Relaxed structures from a DFT study of Zn on Al's site near the interface of amorphous Al2O3 on amorphous InGaZn4O7

They can include metastable forms and reference structures, such as a clean host or a free molecule. Learned potentials proposed many of the starting structures, and made any amorphous part.

A periodic cell (Al51Ga11In11O155Zn45, net moment 1 μB), relaxed in HSE06:
273
Lattice="11 0 0 0 11 0 0 0 25.5228" pbc="T T T"
Al 3.589 1.36 0.026
Zn 3.553 4.398 0.037
Zn 0.538 1.368 0.187
O 5.498 3.884 0.161
O 8.548 7.777 0.158
Al 10.661 4.614 0.326
Zn 2.219 6.976 0.343
Zn 10.502 7.925 0.441
Zn 5.071 8.64 0.358
Ga 6.617 0.503 0.488
O 6.977 9.735 0.553
In 7.559 5.836 0.655
O 3.181 8.852 0.754
Zn 8.608 2.284 1.42
O 2.984 5.627 1.414
O 5.997 7.21 1.405
O 3.942 1.86 1.685
O 10.428 1.559 1.83
O 6.854 1.358 2.095
O 7.77 3.977 2.051
O 10.858 4.495 2.109
O 0.861 7.607 2.09
In 7.742 8.461 2.092
In 5.715 3.196 2.256
Zn 4.456 6.525 2.372
O 8.634 6.587 2.533
Zn 1.361 5.709 2.572
Zn 2.366 8.906 2.604
Zn 10.74 10.898 2.803
O 9.54 9.365 2.925
O 1.689 10.687 3.023
Ga 3.058 0.96 3.054
Zn 0.341 2.8 3.146
O 4.865 4.874 3.297
Zn 10.493 7.71 3.546
In 8.947 4.825 3.62
O 3.796 7.921 3.611
O 6.96 9.586 3.618
O 4.407 0.018 3.849
O 2.183 2.452 3.795
Zn 6.311 0.648 3.856
O 5.56 2.548 4.355
O 1.969 5.46 4.441
Zn 5.299 8.936 4.43
In 3.448 3.853 4.643
Ga 8.642 10.005 4.573
O 10.219 3.392 4.679
O 10.282 0.148 4.783
Zn 5.772 5.695 4.818
O 0.921 8.366 4.871
O 9.975 6.291 5.005
Zn 2.611 7.315 5.068
O 7.684 0.42 5.345
O 7.596 5.007 5.274
Zn 0.991 10.3 5.265
O 6.351 7.351 5.538
Zn 4.275 0.442 5.741
In 0.399 4.817 5.729
O 8.934 8.609 5.735
Zn 9.44 1.532 5.933
Ga 8.127 6.855 5.89
O 4.664 4.627 6.085
O 2.424 0.205 6.219
In 6.469 3.205 6.182
O 5.137 9.728 6.197
In 10.732 7.907 6.601
O 1.829 3.575 6.668
O 3.258 7.731 6.837
Zn 6.668 10.794 6.919
O 5.4 1.446 7.013
Zn 1.548 1.653 7.042
O 8.219 2.448 7.143
Zn 5.323 8.107 7.208
O 0.582 6.14 7.415
O 0.72 9.475 7.457
Zn 2.76 9.573 7.48
O 10.731 1.453 7.601
O 8.774 6.92 7.708
Zn 4.729 5.107 7.971
O 6.295 4.031 8.194
Zn 2.355 6.767 8.222
Ga 2.009 3.829 8.523
O 5.649 6.754 8.522
O 6.837 9.677 8.48
Zn 4.281 1.166 8.577
Zn 9.75 2.846 8.554
Zn 0.061 10.821 8.672
Zn 7.051 2.355 8.804
Zn 7.357 5.619 8.831
O 2.608 2.12 8.896
O 3.867 10.292 8.916
Zn 10.299 5.699 8.976
O 3.156 5.118 9.1
In 8.385 8.512 9.148
O 8.832 4.457 9.342
O 0.439 3.986 9.428
O 2.37 7.774 9.809
O 9.555 10.114 9.753
O 5.738 1.386 9.928
O 8.619 2.024 10.087
Zn 5.778 10.243 10.115
O 10.497 7.112 10.276
O 1.218 10.956 10.263
O 7.594 7.083 10.411
Zn 5.588 7.27 10.386
In 2.9 9.607 10.69
Ga 8.633 0.373 10.884
In 2.194 1.681 10.971
Ga 8.484 3.658 11.115
Ga 1.152 7.249 11.051
Zn 3.534 5.084 11.235
O 4.819 8.836 11.229
Ga 5.468 2.45 11.388
O 6.664 3.872 11.362
Zn 0.471 4.393 11.402
Zn 10.847 9.954 11.446
O 7.227 10.41 11.434
O 3.772 3.161 11.515
Zn 9.04 6.928 11.739
O 3.529 0.309 11.821
O 9.655 4.898 11.861
O 5.016 6.13 11.931
O 1.798 5.749 11.975
O 1.262 8.788 12.055
O 9.88 0.426 12.219
O 0.815 2.648 12.181
O 9.464 8.631 12.674
Zn 6.535 5.285 12.773
O 8.499 2.571 12.872
Zn 4.781 7.834 12.962
O 5.674 1.622 13.136
Zn 7.804 9.548 13.058
Ga 10.263 1.992 13.164
Al 4.168 0.518 13.418
O 8.058 6.221 13.607
Zn 0.09 8.441 13.705
Zn 9.77 5.299 13.833
O 3.077 7.537 13.878
Zn 4.361 3.244 14.021
Ga 7.167 2.412 14.1
Zn 1.666 2.698 14.142
Al 2.089 6.076 14.082
O 0.325 6.555 14.136
O 6.363 8.283 14.138
O 2.827 4.446 14.194
O 3.258 1.631 14.326
O 6.248 4.047 14.344
O 4.26 9.963 14.319
O 10.532 3.632 14.36
O 0.295 1.236 14.463
O 7.217 10.616 14.636
O 1.278 9.597 14.859
Al 7.604 7.272 14.973
Al 2.902 8.901 14.954
Al 5.797 9.721 15.251
Al 0.381 10.934 15.514
O 7.859 1.899 15.779
O 8.947 7.966 15.848
Al 8.136 0.184 15.976
O 4.475 5.703 16.047
O 2.05 6.048 16.004
O 9.742 10.499 16.037
O 4.594 3.239 16.124
Al 10.804 3.744 16.062
Al 3.069 4.457 16.14
Al 5.936 4.712 16.062
O 1.596 3.344 16.197
Zn 0.228 6.657 16.218
O 6.993 6.254 16.273
O 5.243 0.157 16.543
O 9.916 5.236 16.47
O 3.208 8.472 16.62
O 6.294 8.888 16.732
Al 4.644 1.752 17.047
Al 9.72 8.985 16.989
O 0.849 0.576 17.13
O 7.308 4.009 17.08
O 0.319 8.349 17.17
O 10.526 2.615 17.343
Al 3.49 6.513 17.374
Al 8.404 5.353 17.451
Al 1.421 2.233 17.587
Al 7.596 2.322 17.583
O 7.619 0.137 17.708
Al 1.917 8.673 17.841
O 3.1 1.551 17.875
Al 6.42 7.494 17.859
O 3.13 4.736 17.956
Al 5.981 10.26 17.969
O 5.926 2.264 18.242
O 4.994 6.641 18.458
O 7.746 6.579 18.595
O 2.409 7.223 18.633
O 9.367 9.487 18.669
O 2.076 10.143 18.765
O 8.751 1.963 18.931
O 9.181 4.578 19.005
O 1.187 3.021 19.13
Al 10.204 3.104 19.103
O 6.027 8.874 19.119
Al 8.89 0.195 19.238
Al 3.212 0.422 19.236
O 4.952 0.105 19.318
Al 2.534 4.262 19.53
Al 5.63 3.119 19.74
O 6.41 4.68 20.026
Al 9.949 8.527 20.029
O 3.876 3.092 20.134
O 1.117 5.367 20.088
Al 8.214 5.605 20.107
Al 5.182 5.954 20.071
O 10.598 0.331 20.228
O 0.684 8.47 20.154
Al 1.981 7.012 20.334
O 9.349 6.992 20.439
Al 1.084 10.201 20.417
O 7.697 10.917 20.539
O 3.57 5.575 20.642
Al 5.021 8.659 20.566
O 2.372 0.427 20.79
Al 6.017 0.362 20.826
O 10.441 3.06 20.947
O 3.288 8.359 20.962
O 5.841 2.075 21.147
O 5.827 7.174 21.191
Al 0.549 4.367 21.394
O 9.427 9.212 21.591
Al 10.7 1.462 21.682
O 5.277 9.999 21.661
Al 4.197 2.648 21.872
O 2.164 3.789 22.046
O 8.36 5.547 21.981
O 1.828 6.675 22.135
Al 8.999 7.311 22.153
Al 8.35 10.522 22.208
O 0.847 10.149 22.348
O 9.194 1.148 22.523
Al 3.26 5.356 22.509
Al 2.291 0.342 22.585
Al 2.963 8.081 22.741
O 3.906 1.155 22.77
O 4.684 4.09 22.829
O 1.027 1.665 22.923
O 10.772 4.832 22.943
O 6.803 0.339 23.009
O 7.614 7.918 23.01
Al 5.953 7.222 23.078
O 4.191 6.84 23.16
O 10.413 7.523 23.227
Al 8.935 4.602 23.319
O 7.533 3.396 23.392
Al 10.57 9.331 23.373
Al 5.038 10.579 23.379
O 3.206 9.859 23.458
Al 7.864 1.676 23.551
Al 0.79 6.384 23.633
Al 1.609 3.308 23.77
O 8.924 9.959 23.865
Al 6.021 4.225 24.002
O 2.254 5.118 24.086
O 5.726 8.877 24.07
O 6.512 5.885 24.209
O 1.909 7.888 24.206
Al 7.674 8.895 24.537
O 2.975 2.753 24.76
Al 2.088 9.581 24.993
O 5.015 0.42 25.071
O 0.361 3.19 25.093
O 9.055 4.768 25.1
O 0.266 9.548 25.072
O 7.991 1.484 25.27
O 0.314 6.179 25.401
O 2.143 0.335 25.466

A periodic cell (Al103Ga22In22O310Zn89, charge -1), relaxed in HSE06:
546
Lattice="11 11 0 -11 11 0 0 0 25.5228" pbc="T T T"
Zn 3.567 4.394 0.028
Al -7.387 12.349 0.034
Al 3.619 12.348 0.023
Zn 3.57 15.396 0.039
Zn 0.554 1.349 0.175
O -2.438 7.765 0.166
Zn 0.557 12.341 0.188
O -5.485 14.886 0.161
O 5.518 14.885 0.163
O -2.441 18.758 0.162
Al -0.313 4.595 0.321
Zn 2.242 6.971 0.345
Al -0.318 15.593 0.336
Zn -0.481 7.909 0.423
Zn -5.912 8.638 0.361
Zn 5.087 8.63 0.357
Zn 2.236 17.979 0.364
Zn -0.485 18.912 0.421
Ga -4.357 11.5 0.492
Ga 6.647 11.496 0.494
O -4 9.732 0.562
O 7.007 9.729 0.561
In -3.424 5.83 0.657
In -3.431 16.825 0.657
O -7.8 8.845 0.769
O 3.198 8.836 0.756
O 2.997 5.615 1.416
O -4.99 7.206 1.411
O 6.009 7.202 1.412
Zn -2.376 13.286 1.425
Zn 8.622 13.292 1.412
O 2.997 16.618 1.424
O -7.042 12.86 1.692
O 3.963 12.855 1.684
O -0.562 1.555 1.821
O -0.56 12.552 1.834
O -3.223 3.978 2.053
O -0.129 4.482 2.104
O 0.865 7.602 2.094
In -3.25 8.456 2.099
In 7.75 8.452 2.098
O -4.132 12.358 2.101
O 6.874 12.359 2.099
O -3.225 14.976 2.059
O -0.134 15.485 2.12
O 0.873 18.604 2.093
In -5.279 14.194 2.259
In 5.724 14.195 2.256
Zn 4.461 6.522 2.374
Zn 4.466 17.526 2.375
O -2.353 6.586 2.543
O -2.348 17.586 2.543
Zn 1.364 5.707 2.564
Zn -8.628 8.904 2.613
Zn 2.366 8.906 2.6
Zn 1.367 16.704 2.573
Zn -0.251 10.892 2.815
Zn 10.731 10.897 2.796
O -1.462 9.367 2.937
O -1.458 20.361 2.932
O -9.313 10.685 3.038
O 1.696 10.689 2.996
Ga 3.061 11.958 3.044
Zn 0.34 2.798 3.144
Ga -7.941 11.961 3.051
Zn 0.342 13.793 3.154
O 4.872 4.872 3.301
O 4.875 15.876 3.301
Zn -0.508 7.705 3.544
Zn -0.505 18.701 3.539
In -2.059 4.825 3.631
O -7.201 7.914 3.621
O 3.796 7.918 3.61
O -4.046 9.578 3.624
O 6.961 9.583 3.621
In -2.052 15.824 3.63
O 2.182 2.452 3.789
O -6.596 11.016 3.847
O 4.409 11.02 3.846
O 2.188 13.451 3.789
Zn -4.691 11.641 3.853
Zn 6.311 11.649 3.855
O 1.964 5.464 4.438
Zn -5.704 8.931 4.446
Zn 5.293 8.94 4.429
O -5.443 13.541 4.357
O 5.559 13.55 4.354
O 1.966 16.461 4.444
In 3.439 3.86 4.638
Ga -2.363 10.003 4.58
Ga 8.641 10.006 4.578
In 3.447 14.856 4.633
O -0.787 3.392 4.676
O -0.782 14.393 4.686
Zn -5.242 5.71 4.833
O -0.727 11.153 4.79
O 10.275 11.154 4.779
Zn -5.234 16.705 4.825
O 0.909 8.369 4.874
O 0.924 19.372 4.866
O -1.033 6.288 5.011
O -1.029 17.296 5.013
Zn 2.602 7.325 5.067
Zn 2.613 18.313 5.08
Zn -9.996 10.313 5.225
O -3.417 5.016 5.276
Zn 0.957 10.295 5.325
O 7.678 11.42 5.349
O -3.41 16.012 5.277
O -3.328 11.413 5.354
O 6.349 7.359 5.546
O -4.66 7.36 5.565
In 0.393 4.821 5.728
O -2.076 8.607 5.741
Zn -6.732 11.463 5.735
Zn 4.258 11.452 5.735
In 0.395 15.826 5.736
O -2.07 19.615 5.747
Ga -2.884 6.855 5.902
Zn -1.574 12.537 5.938
Zn 9.425 12.539 5.935
Ga -2.876 17.857 5.897
O -6.346 15.631 6.079
O 4.643 15.635 6.085
O -5.898 9.737 6.201
O 5.114 9.737 6.19
O -8.585 11.219 6.208
O 2.414 11.22 6.226
In -4.544 14.209 6.181
In 6.452 14.213 6.184
In -0.281 7.906 6.608
In -0.265 18.925 6.596
O 1.819 3.579 6.662
O 1.814 14.587 6.68
O 3.248 7.743 6.834
Zn -4.355 10.794 6.922
Zn 6.643 10.808 6.914
O 3.25 18.729 6.851
Zn 1.53 1.657 7.042
O -5.616 12.45 7.025
O 5.376 12.455 7.015
Zn 1.535 12.665 7.054
O -2.803 13.449 7.142
O 8.197 13.458 7.143
Zn -5.663 8.137 7.25
Zn 5.328 8.128 7.221
O 0.568 6.144 7.412
O 0.704 9.501 7.43
O 0.566 17.157 7.419
Zn -8.234 9.584 7.456
Zn 2.759 9.579 7.485
O 0.729 20.475 7.466
O -0.292 1.467 7.592
O -0.288 12.468 7.602
O -2.243 6.92 7.717
O -2.251 17.919 7.716
Zn 4.703 5.108 7.967
Zn 4.694 16.121 7.972
Zn 2.345 6.768 8.213
O -4.728 15.037 8.187
O 6.262 15.045 8.186
Zn 2.331 17.787 8.239
Ga 1.979 3.833 8.523
O -5.386 6.755 8.547
O 5.615 6.755 8.525
O -4.211 9.631 8.459
O 6.78 9.654 8.453
Ga 1.983 14.841 8.535
Zn -1.278 2.86 8.559
Zn -6.75 12.174 8.587
Zn 4.252 12.192 8.584
Zn -1.284 13.855 8.552
Zn 0.045 10.831 8.67
Zn 0.042 21.83 8.65
Zn -3.99 13.362 8.805
Zn 7.015 13.382 8.813
Zn -3.675 16.628 8.833
Zn -3.685 5.625 8.857
O -7.151 10.291 8.918
O 3.845 10.312 8.929
O -8.428 13.119 8.892
O 2.571 13.127 8.903
Zn -0.739 5.712 8.969
Zn -0.739 16.718 8.966
O 3.129 5.122 9.089
In 8.344 8.522 9.143
O 3.127 16.13 9.117
In -2.641 8.502 9.17
O -2.198 15.463 9.341
O 0.398 3.999 9.405
O -2.206 4.471 9.354
O 0.409 15.014 9.426
O -1.478 10.123 9.715
O 9.516 10.133 9.706
O 2.32 7.803 9.777
O -5.29 12.385 9.933
O 5.699 12.418 9.935
O 2.353 18.749 9.853
Zn -5.268 10.23 10.107
Zn 5.712 10.247 10.094
O -2.423 13.033 10.081
O 8.573 13.049 10.078
O -9.809 10.967 10.247
O -0.548 7.136 10.257
O 1.179 10.971 10.268
O -0.541 18.126 10.274
O -3.445 7.082 10.432
Zn -5.45 7.271 10.415
Zn 5.547 7.274 10.389
O -3.445 18.09 10.403
In -8.137 9.614 10.69
In 2.857 9.615 10.704
Ga -2.415 11.365 10.841
Ga 8.575 11.384 10.836
Ga 1.114 7.259 11.03
In -8.845 12.695 10.985
In 2.156 12.691 10.99
Ga -2.561 3.681 11.132
Ga -2.56 14.666 11.112
Ga 1.096 18.27 11.071
Zn 3.5 5.09 11.238
O -6.229 8.839 11.243
O 4.775 8.836 11.231
Zn 3.483 16.108 11.249
Zn 0.422 4.415 11.395
O -3.796 10.368 11.392
O 7.186 10.391 11.374
Ga -5.576 13.452 11.395
Ga 5.419 13.485 11.398
O -4.377 14.876 11.356
O 6.615 14.91 11.357
Zn 0.42 15.399 11.393
Zn -0.193 20.999 11.413
Zn -0.199 9.956 11.451
O -7.269 14.167 11.475
O 3.713 14.186 11.496
Zn -2.009 17.959 11.734
Zn -1.989 6.936 11.759
O -7.506 11.312 11.815
O 3.5 11.319 11.82
O -1.392 15.927 11.842
O -1.388 4.928 11.873
O 1.764 5.757 11.939
O 4.981 6.139 11.935
O -6.039 6.14 11.958
O 1.235 8.797 12.029
O 1.715 16.774 12.05
O 1.206 19.82 12.048
O 0.743 2.664 12.143
O -1.191 11.426 12.186
O 9.806 11.443 12.174
O 0.741 13.66 12.162
O -1.55 8.642 12.665
O -1.592 19.657 12.652
Zn -4.497 5.312 12.796
Zn -4.511 16.287 12.78
O -2.558 2.603 12.866
O -2.524 13.623 12.89
Zn -6.268 7.846 12.989
Zn 4.768 7.85 12.977
Zn 7.759 9.599 13.035
Ga -0.801 2.002 13.141
Zn -3.213 9.564 13.057
O -5.361 12.62 13.135
O 5.64 12.639 13.129
Ga -0.792 12.973 13.141
Al -6.886 11.53 13.421
Al 4.138 11.544 13.418
O -2.976 6.244 13.642
O -2.983 17.239 13.608
Zn 0.079 8.484 13.717
Zn 0.021 19.584 13.695
Zn -1.324 16.272 13.794
Zn -1.245 5.338 13.863
O 3.061 7.556 13.879
O 3.006 18.529 13.889
Al 1.997 17.075 14.044
Al 2.074 6.095 14.113
O 0.319 6.586 14.128
O -4.676 8.312 14.119
O 6.364 8.319 14.127
Ga -3.871 13.402 14.113
Ga 7.118 13.434 14.114
Zn -6.672 14.246 14.076
Zn 4.311 14.268 14.088
Zn 1.568 2.707 14.161
O 2.762 4.432 14.216
Zn 1.578 13.687 14.173
O 2.727 15.44 14.241
O 0.216 17.669 14.219
O -6.788 9.982 14.341
O 4.258 10.002 14.333
O -7.811 12.667 14.275
O 3.207 12.671 14.286
O -4.782 15.054 14.336
O 6.177 15.073 14.346
O 0.243 1.203 14.375
O -0.502 3.649 14.364
O 0.225 12.246 14.427
O -0.462 14.726 14.404
O -3.794 10.62 14.624
O 7.224 10.636 14.624
O 1.262 9.636 14.803
Al 2.877 8.943 14.942
O 1.234 20.605 14.865
Al -3.445 7.316 14.998
Al -8.147 8.909 14.96
Al -3.388 18.32 14.974
Al -5.227 9.755 15.255
Al 5.803 9.761 15.268
Al -10.616 11.005 15.559
Al 0.393 10.988 15.562
O -3.206 12.88 15.77
O 7.788 12.897 15.766
O -1.899 18.84 15.822
O -2.104 7.975 15.906
O 4.444 5.683 16.017
O 2.039 6.046 16.011
O 9.724 10.442 15.975
O -1.271 10.491 15.991
Al -2.879 11.173 15.989
Al 8.136 11.198 15.987
O 4.34 16.703 16.026
O 1.79 17.011 15.986
Al 0.149 17.726 16.047
Al -0.314 3.754 16.089
Al 3.015 4.433 16.146
O -6.405 14.229 16.143
Al -0.246 14.783 16.122
Al -5.056 15.758 16.052
Al 5.873 15.757 16.075
O 1.464 3.306 16.249
Zn 0.244 6.712 16.227
O 4.579 14.251 16.175
Al 2.946 15.458 16.156
O -4.156 6.338 16.268
O 1.492 14.271 16.272
O -4.063 17.35 16.263
O -1.076 5.34 16.46
O -5.69 11.172 16.55
O -7.832 8.4 16.606
O 3.224 8.48 16.593
O 5.332 11.162 16.571
O -0.928 16.423 16.576
O -4.762 8.88 16.718
O 6.397 8.904 16.712
O -3.672 4.117 17.016
Al -1.267 9.021 16.992
O 0.98 11.533 17.044
O -10.071 11.561 17.049
O -3.61 15.128 16.991
Al -1.256 19.983 16.975
Al -6.17 12.783 17.114
Al 4.835 12.785 17.121
O 0.325 19.186 17.093
O -1.152 2.802 17.249
O 0.349 8.398 17.155
O -1.143 13.859 17.249
Al 3.48 6.507 17.347
Al 3.509 17.508 17.422
Al 1.601 2.041 17.515
Al -2.55 5.394 17.479
Al 1.625 13.009 17.537
Al -3.039 13.521 17.529
Al 7.946 13.519 17.549
Al -2.508 16.402 17.508
O -3.297 11.001 17.727
O 7.743 11.044 17.734
Al -4.592 7.472 17.822
Al 6.417 7.475 17.815
Al 1.954 8.714 17.829
Al 1.91 19.648 17.845
O 3.111 4.715 17.934
O -7.732 12.558 17.938
O 3.059 15.744 17.94
Al -4.956 10.241 17.969
Al 6.088 10.262 17.988
O 3.293 12.558 17.969
O -4.845 13.329 18.215
O 6.15 13.31 18.234
O 5.002 6.598 18.425
O -5.991 6.578 18.459
O -3.25 6.601 18.593
O 2.412 7.221 18.604
O -3.236 17.611 18.597
O 2.414 18.199 18.643
O -1.561 9.455 18.704
O -1.525 20.442 18.673
O -8.804 10.042 18.84
O 1.084 2.962 18.923
O 2.247 10.058 18.888
O 1.089 13.949 18.93
O -1.843 4.587 19.049
Al -0.818 3.091 19.089
O -5.003 8.838 19.107
O 6.001 8.84 19.087
O -2.22 12.896 19.089
O 8.768 12.918 19.129
Al -0.815 14.083 19.095
O -1.848 15.582 19.072
Al -2.087 11.138 19.246
Al 8.94 11.156 19.25
Al -7.704 11.359 19.238
O -5.947 11.13 19.314
O 5.089 11.133 19.344
Al 3.335 11.374 19.284
Al 2.514 4.197 19.475
Al 2.502 15.188 19.488
Al -5.277 14.104 19.718
Al 5.73 14.098 19.733
O -4.565 15.697 20.046
O -4.558 4.688 20.063
O 1.143 5.307 20.061
Al -2.801 5.63 20.127
Al -5.808 5.934 20.091
Al 5.182 5.947 20.053
Al -0.986 8.519 20.063
O -7.07 14.104 20.111
O 3.932 14.112 20.118
O 1.137 16.295 20.084
Al -2.818 16.624 20.142
Al -1 19.506 20.062
O 0.737 8.431 20.191
O 0.726 19.416 20.155
Al 2.027 6.979 20.314
O -0.325 11.263 20.275
O 10.667 11.26 20.266
Al 2.028 17.959 20.345
Al -9.829 10.149 20.426
Al 1.185 10.165 20.437
O -1.647 7.002 20.458
O -1.657 17.993 20.466
O 3.573 5.58 20.63
Al -5.959 8.647 20.579
Al 5.046 8.652 20.565
O -3.262 10.828 20.571
O 7.755 10.812 20.563
O 3.57 16.583 20.649
Al -4.92 11.348 20.832
O -8.567 11.427 20.788
O 2.442 11.455 20.819
O -0.475 3.047 20.936
Al 6.106 11.35 20.871
O -0.481 14.036 20.94
O -7.687 8.338 20.986
O 3.323 8.334 20.974
O -5.109 13.066 21.142
O -5.153 7.162 21.203
O 5.853 7.161 21.181
O 5.888 13.07 21.163
Al 0.572 4.375 21.41
Al 0.568 15.355 21.427
O -1.493 9.195 21.647
O -1.483 20.189 21.643
Al -0.261 1.446 21.659
O -5.708 10 21.66
O 5.3 9.989 21.665
Al -0.262 12.435 21.67
Al -6.751 13.633 21.845
Al 4.242 13.636 21.858
O 2.183 3.767 22.04
O -2.627 5.555 22.007
O -2.627 16.545 22.017
O 1.841 6.639 22.127
O 2.186 14.763 22.053
O 1.835 17.643 22.145
Al -1.973 7.306 22.175
Al -2.603 10.498 22.229
Al 8.41 10.493 22.225
Al -1.971 18.294 22.184
O -10.055 10.077 22.361
O 0.941 10.098 22.381
Al 3.281 5.338 22.493
O -1.771 12.136 22.529
O 9.236 12.135 22.524
Al 3.28 16.337 22.512
Al -8.658 11.325 22.578
Al 2.337 11.337 22.605
Al 2.983 8.064 22.735
Al -8.021 8.069 22.752
O -7.052 12.154 22.774
O 3.951 12.158 22.799
O -6.292 15.078 22.82
O 4.708 15.083 22.828
O 1.061 1.624 22.925
O 1.052 12.638 22.944
O -0.213 4.824 22.951
O -3.366 7.929 23.011
O 7.634 7.928 23.003
O -4.164 11.324 23.02
O 6.84 11.327 22.993
O -0.215 15.812 22.965
Al -5.026 7.217 23.084
Al 5.976 7.213 23.069
O -6.79 6.826 23.173
O 4.215 6.823 23.158
Al -2.046 4.598 23.328
O -0.565 7.498 23.262
Al -2.049 15.587 23.339
O -0.565 18.492 23.269
Al -0.39 9.312 23.366
Al -5.931 10.575 23.382
Al 5.064 10.563 23.383
O -3.447 14.382 23.402
O 7.558 14.387 23.397
Al -0.386 20.307 23.363
O -7.746 9.85 23.483
O 3.261 9.841 23.476
Al 7.898 12.667 23.542
Al 0.819 6.364 23.637
Al -3.103 12.663 23.553
Al 0.819 17.358 23.654
Al 1.64 3.276 23.761
Al 1.635 14.277 23.778
O 8.963 9.945 23.887
O -2.038 9.951 23.893
Al -4.962 15.218 23.997
Al 6.043 15.219 24
O 2.278 5.095 24.079
O -5.248 8.868 24.08
O 5.759 8.864 24.08
O 2.272 16.097 24.091
O -4.463 5.879 24.213
O 1.937 7.869 24.201
O -4.464 16.877 24.207
O 1.935 18.872 24.218
Al -3.302 8.892 24.545
Al 7.697 8.886 24.541
O -8.001 13.738 24.765
O 3.002 13.746 24.773
Al -8.884 9.575 24.997
Al 2.116 9.568 24.984
O 0.382 3.171 25.082
O -1.924 4.756 25.11
O 0.297 9.532 25.078
O -5.959 11.414 25.081
O 5.049 11.406 25.08
O 0.386 14.171 25.107
O -1.927 15.75 25.119
O 0.295 20.539 25.075
O -2.982 12.48 25.276
O 8.014 12.477 25.265
O 0.347 6.16 25.41
O 0.34 17.159 25.421
O -8.831 11.322 25.496
O 2.173 11.323 25.459
